Relaxed point defects in SrCa3N2F2 (P2/c)

Each is one defect in a periodic cell, named by the atoms that it adds and removes. Nearby atoms may have rearranged, and its site needn't be the most stable one. Unless it was free, the lattice is the bulk crystal's, which may come from another functional.

Sr in place of one N atom (Ca18F12N11Sr7, charge -3, atomic moments summing to 0.8 μB), relaxed in r2SCAN:
48
Lattice="-1.7311 -7.3791 5.8277 6.0901 -7.3791 -0.0439 4.359 7.3791 5.7838" pbc="T T T"
Sr 2.66 -2.574 1.265
Ca 5.614 -8.151 1.352
Ca 5.634 -4.911 1.369
F 3.488 -4.61 2.253
F 0.37 -2.861 2.606
N 6.739 -6.426 2.785
F 6.587 -2.923 2.804
N 3.674 -8.345 2.869
N 3.668 -1.134 2.948
Ca 1.523 -8.016 4.096
Ca 4.951 -6.791 4.135
Sr 1.613 -4.51 4.143
Sr 7.817 -4.715 4.312
Ca 7.849 -0.648 4.34
Ca 4.738 0.695 4.253
Ca 4.641 -9.86 4.361
Ca 1.764 -0.678 4.402
Ca 4.682 -2.577 4.456
F 5.387 -11.806 5.361
N 5.84 -8.431 5.725
N -0.31 -8.322 5.736
F 2.787 -2.224 5.743
N 5.863 -1.011 5.721
F 9.005 -2.79 5.792
N 8.919 0.919 5.76
N 2.811 1.004 5.757
F 5.853 2.84 5.827
F 3.028 -10.569 5.923
Sr 3.097 -6.294 6.036
F 6.426 -4.674 6.407
Ca 3.841 -0.611 7.145
Ca 3.858 2.57 7.148
Ca 6.913 -6.766 7.193
Sr 0.916 -2.753 7.209
Sr 6.975 -2.559 7.228
Ca 6.949 0.75 7.241
Ca 0.731 -6.853 7.355
Ca 4.069 -8.384 7.537
Ca 4.12 -4.561 7.72
N 4.871 1.065 8.516
N 5.057 -6.44 8.712
F 8.16 -4.448 8.729
N 1.931 -1.047 8.713
F 4.997 -2.741 8.84
F 2.44 -4.414 9.479
Ca 3.066 0.796 10.148
Sr 6.157 -4.788 10.207
Ca 3.005 -2.409 10.187

Sr in place of one N atom (Ca18F12N11Sr7, charge +4, atomic moments summing to 0.3 μB), relaxed in r2SCAN:
48
Lattice="-1.7311 -7.3791 5.8277 6.0901 -7.3791 -0.0439 4.359 7.3791 5.7838" pbc="T T T"
Ca 5.713 -8.064 1.374
Ca 5.698 -4.826 1.416
Sr 2.614 -2.684 1.453
N 3.837 -0.921 2.742
N 6.78 -6.417 2.822
F 6.631 -3.025 2.839
F 0.57 -2.741 2.895
F 3.864 -4.527 3.028
N 3.462 -8.337 3.175
Ca 4.975 -6.541 4.188
Sr 1.659 -4.664 4.211
Ca 4.846 -9.961 4.299
Sr 7.847 -4.665 4.288
Ca 1.792 -0.634 4.336
Ca 4.748 -2.55 4.381
Ca 4.81 0.818 4.363
Ca 7.982 -0.552 4.474
Sr 2.93 -8.092 5.644
F 2.759 -2.575 5.583
N 0.063 -8.33 5.673
F -0.305 -4.459 5.72
F 5.667 -4.487 5.701
N 5.883 -1.009 5.73
F 5.695 2.963 5.666
N 5.582 -8.292 5.84
N 2.759 1.064 5.776
F 9.12 -2.726 5.885
N 8.978 1.001 5.873
F 3.046 -10.469 5.965
Ca 3.767 -0.597 7.014
Ca 6.931 -6.688 7.207
Sr 7.004 -2.677 7.186
Sr 0.921 -2.649 7.234
Ca 6.973 0.678 7.233
Ca 3.869 2.615 7.162
Ca 0.782 -6.704 7.347
Ca 4.042 -4.794 7.419
Ca 4.403 -8.278 7.997
N 4.958 1.18 8.537
F 4.841 -2.967 8.572
N 5.089 -6.246 8.739
N 1.996 -0.992 8.741
F 2.13 -4.44 8.759
F 8.24 -4.408 8.761
Ca 5.426 -0.867 9.339
Ca 3.037 0.831 10.12
Sr 6.156 -4.641 10.217
Ca 3.007 -2.551 10.165

Sr in place of one N atom (Ca18F12N11Sr7, charge +2, atomic moments summing to 0.4 μB), relaxed in r2SCAN:
48
Lattice="-1.7311 -7.3791 5.8277 6.0901 -7.3791 -0.0439 4.359 7.3791 5.7838" pbc="T T T"
Ca 5.7 -8.076 1.406
Ca 5.69 -4.826 1.426
Sr 2.603 -2.716 1.466
F 0.455 -2.775 2.749
N 6.777 -6.388 2.828
F 6.646 -2.973 2.816
N 3.826 -0.969 2.766
F 3.861 -4.503 2.991
N 3.506 -8.358 3.122
Ca 4.937 -6.574 4.24
Ca 4.844 -9.964 4.294
Sr 1.658 -4.699 4.253
Sr 7.851 -4.654 4.278
Ca 4.758 -2.539 4.37
Ca 1.773 -0.624 4.355
Ca 4.815 0.814 4.354
Ca 7.968 -0.553 4.458
Sr 2.865 -8.061 5.64
F -0.451 -4.452 5.613
F 2.819 -2.449 5.611
N -0.039 -8.385 5.726
F 5.754 -4.447 5.741
N 5.887 -0.995 5.742
F 5.72 2.934 5.68
N 5.724 -8.364 5.78
F 9.071 -2.733 5.845
N 2.759 1.073 5.769
N 8.971 1.005 5.871
F 3.048 -10.479 5.989
Ca 3.781 -0.591 7.022
Ca 6.962 -6.693 7.22
Sr 0.97 -2.711 7.218
Sr 6.99 -2.668 7.194
Ca 6.974 0.684 7.235
Ca 3.861 2.635 7.152
Ca 0.799 -6.733 7.317
Ca 4.038 -4.84 7.424
Ca 4.393 -8.226 7.882
N 4.915 1.172 8.483
F 4.863 -2.936 8.597
F 8.2 -4.437 8.726
N 2.001 -0.997 8.736
N 5.143 -6.281 8.796
F 2.23 -4.422 8.957
Ca 5.455 -0.801 9.407
Ca 3.032 0.832 10.14
Sr 6.161 -4.626 10.222
Ca 3.013 -2.538 10.184

Sr in place of one N atom (Ca18F12N11Sr7, charge -2, atomic moments summing to 1.2 μB), relaxed in r2SCAN:
48
Lattice="-1.7311 -7.3791 5.8277 6.0901 -7.3791 -0.0439 4.359 7.3791 5.7838" pbc="T T T"
Ca 5.591 -8.143 1.334
Sr 2.634 -2.578 1.283
Ca 5.618 -4.913 1.353
F 3.517 -4.609 2.332
F 6.57 -3.074 2.746
F 0.405 -2.847 2.655
N 3.676 -8.324 2.842
N 6.719 -6.415 2.77
N 3.728 -1.054 2.875
Ca 1.549 -8.001 4.126
Ca 4.911 -6.763 4.097
Sr 1.634 -4.562 4.203
Ca 4.641 -9.847 4.335
Sr 7.816 -4.714 4.338
Ca 7.835 -0.631 4.322
Ca 4.741 0.703 4.266
Ca 4.637 -2.571 4.443
Ca 1.745 -0.64 4.373
F 5.427 -11.77 5.432
F 2.728 -2.231 5.649
N 5.806 -8.397 5.723
N -0.317 -8.323 5.743
N 5.848 -1.028 5.683
N 8.9 0.933 5.72
F 9.015 -2.788 5.802
N 2.809 0.993 5.766
F 5.872 2.825 5.842
F 2.984 -10.56 5.886
Sr 3.268 -6.418 6.281
F 6.457 -4.676 6.452
Ca 3.834 -0.612 7.142
Ca 6.897 -6.786 7.178
Sr 0.931 -2.784 7.184
Sr 6.984 -2.535 7.217
Ca 6.931 0.764 7.221
Ca 3.858 2.572 7.165
Ca 0.682 -6.833 7.314
Ca 4.109 -8.585 7.555
Ca 4.179 -4.432 7.727
N 4.886 1.063 8.526
N 4.954 -6.438 8.616
N 1.9 -1.061 8.697
F 8.191 -4.42 8.769
F 5.029 -2.671 8.884
F 2.445 -4.414 9.472
Ca 3.065 0.8 10.141
Sr 6.147 -4.79 10.175
Ca 2.988 -2.4 10.188

Sr in place of one N atom (Ca18F12N11Sr7, charge -4, atomic moments summing to 0.5 μB), loosely relaxed in r2SCAN:
48
Lattice="-1.7311 -7.3791 5.8277 6.0901 -7.3791 -0.0439 4.359 7.3791 5.7838" pbc="T T T"
Sr 2.879 -2.587 1.181
Ca 5.712 -5.076 1.335
Ca 5.627 -8.251 1.397
Ca 2.43 0.46 1.604
F 3.483 -4.684 2.094
F 0.42 -2.889 2.449
N 3.701 -8.312 2.888
N 6.744 -6.501 2.869
N 3.667 -1.107 3.001
F 6.859 -2.572 3.198
Sr 1.449 -4.425 4.026
Ca 1.487 -8.115 4.061
Ca 4.96 -6.76 4.204
Sr 7.843 -4.725 4.261
Ca 4.764 0.728 4.304
Ca 7.837 -0.7 4.358
Ca 4.732 -2.555 4.451
Ca 1.782 -0.693 4.471
Ca 4.415 -9.713 4.629
F 5.067 -11.814 4.963
F 5.807 2.83 5.75
N 5.894 -8.356 5.784
N -0.283 -8.335 5.757
Sr 2.747 -6.279 5.763
F 9.017 -2.827 5.798
F 2.836 -2.277 5.826
N 5.863 -1.012 5.793
N 8.956 0.823 5.765
N 2.833 1.016 5.755
F 6.297 -4.6 6.196
F 3.659 -10.34 6.779
Ca 3.86 2.556 7.136
Ca 6.946 -6.648 7.214
Ca 3.853 -0.644 7.176
Ca 6.978 0.685 7.236
Sr 0.873 -2.672 7.265
Sr 6.984 -2.606 7.293
Ca 4.063 -8.209 7.554
Ca 4.067 -4.665 7.581
F 7.995 -4.742 8.436
F 4.775 -2.671 8.528
N 4.895 1.052 8.513
N 1.96 -1.022 8.749
N 5.074 -6.376 8.763
F 2.396 -4.412 9.343
Ca 3.055 0.724 10.118
Sr 6.205 -4.849 10.221
Ca 3.043 -2.457 10.182

Ca in place of one F atom (Ca19F11N12Sr6, charge +1), loosely relaxed in r2SCAN:
48
Lattice="-1.7311 -7.3791 5.8277 6.0901 -7.3791 -0.0439 4.359 7.3791 5.7838" pbc="T T T"
Ca 5.533 -8.097 1.328
Ca 5.636 -4.869 1.383
Sr 2.587 -2.732 1.456
F 6.642 -3.003 2.678
N 6.682 -6.374 2.768
F 0.448 -2.83 2.834
N 3.654 -8.419 2.909
F 3.843 -4.597 2.905
N 3.678 -1.087 2.978
Ca 1.24 -0.828 3.983
Ca 4.984 -2.853 4.166
Ca 4.96 0.965 4.215
Ca 4.692 -9.961 4.348
Ca 4.68 -6.668 4.297
Sr 7.894 -4.845 4.29
Ca 7.826 -0.583 4.288
Ca 1.752 -8.048 4.423
Sr 1.728 -4.716 4.417
Ca 3.536 -1.025 5.249
F 5.833 -4.604 5.639
N 5.832 -8.42 5.722
F -0.445 -4.523 5.7
N 5.814 -1.07 5.669
F 5.729 2.855 5.687
N -0.242 -8.418 5.845
N 8.844 1.025 5.787
F 2.92 -10.244 5.879
N 2.801 -6.411 5.88
F 9.022 -2.922 5.857
N 2.866 1.014 5.893
Ca 3.935 -4.844 7.145
Ca 3.929 -8.074 7.233
Ca 6.983 -6.824 7.161
Sr 6.916 -2.705 7.215
Ca 6.914 0.603 7.228
Ca 0.865 -6.83 7.288
Sr 0.902 -2.686 7.259
Ca 3.919 2.505 7.29
Ca 4.028 -0.748 7.774
N 5.062 -6.296 8.62
N 5.029 1.04 8.728
F 8.228 -4.445 8.758
N 1.942 -1.03 8.822
F 2.201 -4.53 8.863
F 5.013 -2.666 8.911
Sr 6.149 -4.671 10.113
Ca 3.008 -2.56 10.249
Ca 3.033 0.751 10.278

Ca in place of one F atom (Ca19F11N12Sr6, charge +3), loosely relaxed in r2SCAN:
48
Lattice="-1.7311 -7.3791 5.8277 6.0901 -7.3791 -0.0439 4.359 7.3791 5.7838" pbc="T T T"
Ca 5.535 -8.086 1.265
Ca 5.593 -4.841 1.329
Sr 2.594 -2.726 1.407
N 6.674 -6.26 2.718
F 6.626 -2.789 2.693
F 0.436 -2.839 2.763
N 3.67 -8.382 2.92
F 3.856 -4.529 2.95
N 3.496 -1.148 3.179
Ca 1.163 -0.789 3.776
Ca 4.983 -2.727 4.158
Ca 4.71 -9.972 4.308
Ca 4.721 -6.562 4.271
Sr 7.877 -4.813 4.316
Ca 7.88 -0.68 4.259
Ca 4.867 0.772 4.304
Sr 1.727 -4.641 4.368
Ca 1.857 -7.954 4.502
Ca 3.135 -1.055 5.536
N 6.015 -8.516 5.692
F -0.419 -4.551 5.7
F 5.737 -4.516 5.654
F 8.984 -2.798 5.747
N 8.845 0.969 5.737
F 5.745 2.849 5.705
N -0.191 -8.396 5.78
N 5.574 -1.131 5.818
F 2.964 -10.184 5.887
N 2.857 -6.301 5.906
N 2.883 1.079 5.897
Ca 4.016 -8.106 7.196
Ca 7.04 -6.865 7.191
Sr 6.963 -2.718 7.22
Ca 6.95 0.625 7.222
Ca 0.874 -6.752 7.286
Ca 4.03 -4.906 7.328
Sr 0.821 -2.828 7.313
Ca 3.945 2.544 7.286
Ca 4.257 -0.732 7.892
N 5.058 -6.461 8.649
F 4.887 -2.956 8.674
N 2.04 -1.133 8.656
F 2.176 -4.596 8.831
F 8.219 -4.469 8.761
N 5.11 1.144 8.776
Sr 6.118 -4.731 10.111
Ca 3.053 -2.608 10.212
Ca 3.073 0.77 10.255

Ca in place of one F atom (Ca19F11N12Sr6, charge -1), loosely relaxed in r2SCAN:
48
Lattice="-1.7311 -7.3791 5.8277 6.0901 -7.3791 -0.0439 4.359 7.3791 5.7838" pbc="T T T"
Ca 5.569 -8.12 1.389
Ca 5.649 -4.877 1.361
Sr 2.567 -2.708 1.603
F 0.213 -2.886 2.573
N 6.693 -6.374 2.741
F 6.696 -3.076 2.658
N 3.621 -8.417 2.917
F 3.87 -4.685 2.867
N 3.817 -0.965 2.929
Ca 5 -2.938 4.161
Ca 1.328 -0.644 4.183
Ca 4.935 0.838 4.206
Ca 4.736 -9.964 4.298
Ca 4.675 -6.679 4.3
Sr 7.9 -4.829 4.277
Ca 7.825 -0.6 4.305
Ca 1.741 -8.072 4.438
Sr 1.714 -4.734 4.409
Ca 3.563 -1.181 5.263
F 5.853 -4.72 5.626
N 5.878 -1.043 5.647
N 5.796 -8.411 5.731
F -0.457 -4.533 5.664
F 5.699 2.822 5.719
F 8.99 -3.016 5.788
N 8.874 1.001 5.792
F 2.965 -10.292 5.914
N -0.251 -8.408 5.873
N 2.81 -6.426 5.853
N 2.803 0.897 5.857
Ca 3.917 -8.098 7.231
Ca 6.967 -6.81 7.204
Ca 3.932 -4.879 7.164
Sr 0.958 -2.703 7.212
Sr 6.862 -2.724 7.204
Ca 6.93 0.588 7.213
Ca 0.903 -6.826 7.301
Ca 3.882 2.455 7.262
Ca 3.992 -0.765 7.744
N 5.098 -6.295 8.63
F 8.168 -4.514 8.735
N 5.019 1.019 8.696
F 2.189 -4.599 8.877
N 1.947 -1.056 8.85
F 5.106 -2.595 9.089
Sr 6.118 -4.677 10.161
Ca 3.049 -2.586 10.274
Ca 3.039 0.718 10.284

Ca in place of one F atom (Ca19F11N12Sr6, charge +2, atomic moments summing to 0.3 μB), loosely relaxed in r2SCAN:
48
Lattice="-1.7311 -7.3791 5.8277 6.0901 -7.3791 -0.0439 4.359 7.3791 5.7838" pbc="T T T"
Ca 5.531 -8.083 1.287
Ca 5.612 -4.845 1.354
Sr 2.593 -2.733 1.423
N 6.673 -6.308 2.736
F 6.641 -2.88 2.697
F 0.456 -2.844 2.808
N 3.663 -8.406 2.913
F 3.849 -4.549 2.937
N 3.577 -1.115 3.086
Ca 1.195 -0.8 3.847
Ca 4.982 -2.776 4.166
Ca 4.703 -9.969 4.332
Ca 4.705 -6.623 4.298
Sr 7.884 -4.827 4.306
Ca 7.853 -0.648 4.284
Ca 4.908 0.851 4.271
Sr 1.742 -4.684 4.408
Ca 1.812 -7.994 4.468
Ca 3.308 -1.067 5.399
N 5.929 -8.457 5.696
F -0.426 -4.524 5.705
F 5.781 -4.545 5.65
N 5.679 -1.096 5.749
F 5.734 2.852 5.702
N -0.213 -8.413 5.807
F 8.978 -2.808 5.765
N 8.844 0.999 5.765
F 2.944 -10.228 5.883
N 2.838 -6.377 5.904
N 2.88 1.059 5.898
Ca 3.975 -8.091 7.228
Ca 7.022 -6.846 7.179
Ca 3.981 -4.865 7.247
Sr 6.949 -2.717 7.214
Ca 6.937 0.618 7.23
Ca 0.875 -6.792 7.288
Sr 0.873 -2.745 7.283
Ca 3.941 2.519 7.301
Ca 4.167 -0.733 7.83
N 5.053 -6.394 8.64
F 4.912 -2.867 8.73
N 1.997 -1.067 8.742
F 2.18 -4.56 8.841
F 8.224 -4.463 8.765
N 5.077 1.087 8.759
Sr 6.122 -4.712 10.105
Ca 3.029 -2.586 10.222
Ca 3.053 0.757 10.258

Ca in place of one N atom (Ca19F12N11Sr6, charge +1), loosely relaxed in r2SCAN:
48
Lattice="-1.7311 -7.3791 5.8277 6.0901 -7.3791 -0.0439 4.359 7.3791 5.7838" pbc="T T T"
Ca 5.733 -4.901 1.347
Sr 2.71 -2.574 1.296
Ca 5.698 -8.096 1.399
Ca 2.68 0.496 1.921
F 0.461 -2.817 2.669
N 3.728 -8.435 2.875
N 6.786 -6.437 2.895
F 4.095 -4.497 2.946
F 6.724 -2.732 2.938
N 3.717 -1.173 3.064
Ca 1.768 -8.27 4.047
Sr 2.014 -4.131 4.032
Ca 4.801 -9.897 4.314
Ca 4.861 -6.724 4.26
Sr 7.887 -4.701 4.325
Ca 7.793 -0.684 4.313
Ca 4.906 -2.557 4.432
Ca 4.848 0.704 4.43
Ca 1.797 -0.675 4.548
F 5.314 -11.887 5.272
Ca 0.755 -6.162 5.319
F 3.001 -10.376 5.828
N 5.878 -8.427 5.758
N -0.143 -8.225 5.77
F 5.732 -4.51 5.789
F 9.13 -2.862 5.827
N 5.921 -0.997 5.822
N 8.908 0.964 5.775
F 5.847 2.902 5.835
F 3.034 -2.507 5.857
N 2.861 1.031 5.894
Ca 6.933 -6.736 7.211
Sr 7.052 -2.716 7.176
Ca 3.913 -0.696 7.226
Ca 7.03 0.637 7.226
Ca 4.026 -8.228 7.347
Sr 0.915 -2.725 7.278
Ca 3.973 2.57 7.271
Ca 3.875 -4.783 7.401
N 4.978 -6.406 8.639
F 8.083 -4.649 8.602
F 4.981 -2.808 8.726
N 1.979 -1.032 8.761
N 5.169 1.18 8.808
F 2.407 -4.482 9.25
Ca 2.765 0.755 9.967
Sr 6.085 -4.74 10.16
Ca 3.076 -2.468 10.195

Ca in place of one N atom (Ca19F12N11Sr6, charge +3), relaxed in r2SCAN:
48
Lattice="-1.7311 -7.3791 5.8277 6.0901 -7.3791 -0.0439 4.359 7.3791 5.7838" pbc="T T T"
Ca 5.74 -8.055 1.368
Ca 5.708 -4.809 1.4
Sr 2.637 -2.687 1.44
N 6.795 -6.39 2.802
F 6.616 -2.979 2.837
F 0.564 -2.729 2.84
N 3.804 -0.965 2.809
F 3.877 -4.516 2.984
N 3.472 -8.361 3.204
Ca 4.959 -6.516 4.185
Sr 1.695 -4.692 4.24
Ca 4.89 -9.996 4.253
Sr 7.853 -4.66 4.274
Ca 1.789 -0.628 4.318
Ca 4.741 -2.556 4.398
Ca 4.805 0.82 4.389
Ca 7.956 -0.543 4.464
Ca 3.143 -8.172 5.534
F -0.369 -4.44 5.644
F 2.748 -2.529 5.597
N -0.033 -8.368 5.706
F 5.738 -4.465 5.738
N 5.881 -1 5.744
F 5.697 2.934 5.679
N 5.554 -8.323 5.82
N 2.752 1.058 5.783
F 3.042 -10.414 5.946
F 9.091 -2.739 5.882
N 8.962 1.018 5.871
Ca 3.768 -0.609 7.053
Ca 6.921 -6.699 7.207
Sr 0.905 -2.684 7.229
Sr 6.985 -2.67 7.198
Ca 6.965 0.677 7.242
Ca 3.862 2.615 7.162
Ca 0.855 -6.762 7.288
Ca 4.022 -4.817 7.408
Ca 4.323 -8.227 7.969
N 4.932 1.163 8.534
F 4.836 -2.899 8.582
N 1.954 -0.998 8.734
N 5.101 -6.248 8.77
F 8.223 -4.418 8.751
F 2.175 -4.409 8.855
Ca 5.47 -0.814 9.469
Ca 3.009 0.834 10.108
Sr 6.141 -4.622 10.221
Ca 2.993 -2.544 10.165

Ca in place of one N atom (Ca19F12N11Sr6, charge +5), relaxed in r2SCAN:
48
Lattice="-1.7311 -7.3791 5.8277 6.0901 -7.3791 -0.0439 4.359 7.3791 5.7838" pbc="T T T"
Ca 5.765 -8.041 1.334
Ca 5.701 -4.813 1.419
Sr 2.63 -2.675 1.444
N 6.791 -6.433 2.811
F 6.607 -3.009 2.836
N 3.82 -0.93 2.763
F 0.626 -2.729 2.937
F 3.868 -4.568 3.064
N 3.428 -8.32 3.281
Ca 4.982 -6.566 4.157
Sr 1.653 -4.668 4.177
Ca 4.878 -9.989 4.272
Sr 7.839 -4.647 4.269
Ca 1.801 -0.612 4.295
Ca 4.762 -2.57 4.398
Ca 4.806 0.827 4.374
Ca 7.981 -0.543 4.478
Ca 3.041 -8.29 5.614
F 5.656 3.002 5.622
N 0.091 -8.276 5.696
F 5.637 -4.534 5.68
N 5.89 -1.001 5.733
F -0.237 -4.489 5.753
F 2.879 -2.951 5.768
N 2.738 1.052 5.758
F 3.059 -10.469 5.937
N 5.463 -8.282 5.862
F 9.132 -2.692 5.905
N 8.977 1.011 5.873
Ca 3.773 -0.576 7.045
Ca 3.85 2.632 7.129
Ca 6.893 -6.661 7.187
Sr 0.881 -2.626 7.232
Sr 7.007 -2.649 7.208
Ca 6.981 0.693 7.234
Ca 0.819 -6.668 7.373
Ca 4.052 -4.648 7.423
Ca 4.368 -8.234 8.034
F 1.989 -4.607 8.492
N 4.942 1.205 8.507
F 4.84 -2.896 8.613
N 5.046 -6.172 8.707
N 1.975 -0.982 8.746
F 8.244 -4.387 8.764
Ca 5.446 -0.807 9.397
Ca 3.012 0.873 10.092
Sr 6.139 -4.625 10.217
Ca 3.024 -2.49 10.184

Ca in place of one N atom (Ca19F12N11Sr6, charge -3, atomic moments summing to 0.8 μB), loosely relaxed in r2SCAN:
48
Lattice="-1.7311 -7.3791 5.8277 6.0901 -7.3791 -0.0439 4.359 7.3791 5.7838" pbc="T T T"
Sr 2.626 -2.591 1.282
Ca 5.613 -8.127 1.352
Ca 5.631 -4.894 1.367
F 3.516 -4.61 2.293
F 0.369 -2.859 2.618
N 6.74 -6.411 2.777
F 6.55 -2.972 2.759
N 3.676 -8.324 2.864
N 3.651 -1.156 2.945
F 4.178 2.957 3.67
Ca 1.546 -7.995 4.129
Ca 4.939 -6.772 4.13
Sr 1.632 -4.521 4.166
Ca 4.727 0.685 4.236
Ca 4.643 -9.856 4.34
Sr 7.817 -4.715 4.332
Ca 7.847 -0.639 4.335
Ca 1.759 -0.677 4.391
Ca 4.669 -2.59 4.452
F 5.399 -11.786 5.409
N 5.822 -8.425 5.716
N -0.307 -8.32 5.74
F 2.77 -2.234 5.73
N 5.857 -1.011 5.703
N 8.915 0.937 5.749
F 9.011 -2.779 5.795
N 2.813 0.989 5.757
F 2.984 -10.532 5.884
F 5.868 2.807 5.853
Ca 3.151 -6.271 6.034
F 6.526 -4.666 6.462
Ca 3.836 -0.615 7.144
Ca 6.895 -6.784 7.176
Sr 0.898 -2.766 7.194
Sr 6.971 -2.531 7.229
Ca 6.939 0.77 7.23
Ca 3.849 2.562 7.154
Ca 0.75 -6.843 7.336
Ca 4.048 -8.4 7.533
Ca 4.117 -4.559 7.722
N 4.876 1.069 8.528
N 5.036 -6.448 8.683
N 1.918 -1.058 8.703
F 8.195 -4.411 8.773
F 5.001 -2.732 8.85
Ca 3.069 0.806 10.149
Sr 6.152 -4.786 10.187
Ca 2.999 -2.4 10.18

Ca in place of one N atom (Ca19F12N11Sr6, charge +2, atomic moments summing to 0.3 μB), loosely relaxed in r2SCAN:
48
Lattice="-1.7311 -7.3791 5.8277 6.0901 -7.3791 -0.0439 4.359 7.3791 5.7838" pbc="T T T"
Sr 2.654 -2.497 1.308
Ca 5.771 -8.045 1.361
Ca 5.702 -4.842 1.395
Ca 2.983 0.773 2.162
F 0.509 -2.81 2.703
N 6.889 -6.342 2.804
F 6.634 -2.838 2.819
N 3.746 -8.373 2.879
F 4.039 -4.56 2.966
N 3.749 -1.131 3.053
Ca 1.786 -8.287 4.127
Sr 1.977 -4.248 4.07
Ca 4.9 -6.714 4.223
Ca 4.813 -9.896 4.271
Ca 7.804 -0.678 4.327
Sr 7.838 -4.67 4.424
Ca 4.892 -2.557 4.405
Ca 1.811 -0.678 4.501
Ca 4.923 0.717 4.52
Ca 0.521 -6.233 5.466
F 5.502 -11.654 5.564
N -0.214 -8.355 5.634
F 2.891 -10.197 5.675
N 5.877 -8.396 5.712
F 5.729 -4.501 5.778
F 9.132 -2.917 5.835
F 3.016 -2.605 5.842
N 5.932 -1.014 5.823
N 8.958 1.001 5.764
F 5.816 2.853 5.81
N 2.873 1.011 5.898
Ca 6.916 -6.799 7.177
Sr 0.861 -2.776 7.225
Sr 7.083 -2.691 7.201
Ca 3.911 -0.762 7.227
Ca 4.025 -8.221 7.338
Ca 7.048 0.634 7.252
Ca 3.97 2.555 7.298
Ca 3.996 -4.743 7.371
N 4.977 -6.388 8.632
F 8.167 -4.555 8.7
F 4.949 -2.852 8.656
N 1.905 -1.112 8.713
N 5.108 1.153 8.9
F 2.241 -4.613 9.053
Ca 2.732 0.659 9.865
Ca 3.035 -2.568 10.148
Sr 6.108 -4.718 10.168

Ca in place of one N atom (Ca19F12N11Sr6, charge +4, atomic moments summing to 0.3 μB), relaxed in r2SCAN:
48
Lattice="-1.7311 -7.3791 5.8277 6.0901 -7.3791 -0.0439 4.359 7.3791 5.7838" pbc="T T T"
Ca 5.749 -8.055 1.347
Ca 5.703 -4.811 1.411
Sr 2.636 -2.681 1.438
N 6.793 -6.417 2.803
F 6.614 -2.998 2.839
N 3.819 -0.932 2.769
F 0.615 -2.726 2.918
F 3.879 -4.533 3.036
N 3.442 -8.349 3.242
Ca 4.973 -6.543 4.171
Sr 1.682 -4.684 4.22
Ca 4.88 -9.989 4.276
Sr 7.841 -4.667 4.274
Ca 1.801 -0.637 4.304
Ca 4.752 -2.555 4.389
Ca 4.81 0.824 4.384
Ca 7.967 -0.536 4.47
Ca 3.076 -8.195 5.571
F 2.767 -2.63 5.616
N 0.023 -8.336 5.694
F -0.288 -4.461 5.719
F 5.665 -4.496 5.701
N 5.887 -1.003 5.738
F 5.676 2.961 5.652
N 5.503 -8.291 5.847
N 2.751 1.051 5.775
F 3.055 -10.423 5.943
F 9.114 -2.723 5.896
N 8.968 1.017 5.875
Ca 3.769 -0.606 7.039
Ca 6.918 -6.683 7.203
Sr 6.994 -2.673 7.196
Sr 0.894 -2.648 7.232
Ca 6.97 0.675 7.245
Ca 3.861 2.615 7.153
Ca 0.829 -6.722 7.315
Ca 4.037 -4.776 7.417
Ca 4.354 -8.24 7.998
N 4.946 1.183 8.536
F 4.827 -2.92 8.571
N 5.083 -6.216 8.746
F 2.108 -4.449 8.72
N 1.966 -0.988 8.739
F 8.239 -4.406 8.763
Ca 5.442 -0.837 9.417
Ca 3.013 0.841 10.102
Sr 6.145 -4.618 10.224
Ca 2.995 -2.546 10.159

Ca in place of one N atom (Ca19F12N11Sr6, charge -4, atomic moments summing to 0.4 μB), loosely relaxed in r2SCAN:
48
Lattice="-1.7311 -7.3791 5.8277 6.0901 -7.3791 -0.0439 4.359 7.3791 5.7838" pbc="T T T"
Sr 2.728 -2.536 1.221
Ca 5.608 -8.168 1.371
Ca 5.693 -4.969 1.408
F 3.492 -4.6 2.237
F 0.351 -2.855 2.52
N 3.652 -8.322 2.823
N 6.715 -6.532 2.838
F 6.602 -2.855 2.846
N 3.646 -1.172 2.989
F 4.219 2.936 3.677
Ca 1.518 -7.995 4.093
Sr 1.545 -4.446 4.056
Ca 4.894 -6.817 4.198
Sr 7.826 -4.748 4.278
Ca 7.857 -0.67 4.349
Ca 4.745 0.672 4.257
Ca 4.535 -9.794 4.43
Ca 1.761 -0.7 4.415
Ca 4.686 -2.587 4.459
F 5.347 -11.79 5.239
N 5.873 -8.465 5.74
N -0.337 -8.3 5.72
N 5.857 -0.994 5.727
N 2.824 0.991 5.749
F 8.983 -2.791 5.751
F 2.806 -2.22 5.762
N 8.932 0.907 5.769
F 5.873 2.852 5.846
F 3.091 -10.656 6.026
Ca 2.952 -6.075 5.952
F 6.563 -4.678 6.419
Ca 3.84 -0.602 7.143
Ca 3.828 2.584 7.124
Ca 6.903 -6.774 7.187
Sr 0.924 -2.744 7.208
Sr 6.957 -2.543 7.226
Ca 6.949 0.766 7.23
Ca 0.73 -6.894 7.374
Ca 4.04 -8.322 7.503
Ca 4.166 -4.626 7.748
N 4.858 1.099 8.493
F 8.144 -4.427 8.724
N 1.944 -1.036 8.717
N 5.106 -6.436 8.774
F 5.007 -2.764 8.857
Ca 3.055 0.804 10.142
Sr 6.192 -4.786 10.248
Ca 3.006 -2.404 10.179
